Relaxed crystal structures

CuBC4N4 (P-43m), relaxed in PBE:
{"group": "P-43m", "cell": {"a": 5.429}, "sites": [["B", "1a", 0, 0, 0], ["Cu", "1b", 0.5, 0.5, 0.5], ["C", "4e", 0.1691, 0.1691, 0.1691], ["N", "4e", 0.2925, 0.2925, 0.2925]]}

HB2O2 (I-42d), relaxed in PBE:
{"group": "I-42d", "cell": {"a": 8.629, "c": 17.506}, "sites": [["B", "8c", 0, 0, 0.0492], ["B", "8d", 0.0725, 0.25, 0.125], ["H", "8d", 0.2117, 0.25, 0.125], ["O", "16e", -0.0084, 0.1357, 0.0895]]}

H3B7O6S3 (R3), relaxed in PBE:
{"group": "R3", "cell": {"a": 16.506, "c": 7.645}, "sites": [["B", "3a", 0, 0, 0], ["B", "9b", 0.7254, 0.027, 0.859], ["B", "9b", 0.8816, 0.0438, 0.9284], ["O", "9b", 0.911, -0.0124, 0.0025], ["O", "9b", 0.7904, 0.0205, 0.9583], ["S", "9b", 0.6304, 0.0385, 0.9498], ["H", "9b", 0.9324, 0.1106, 0.8411]]}
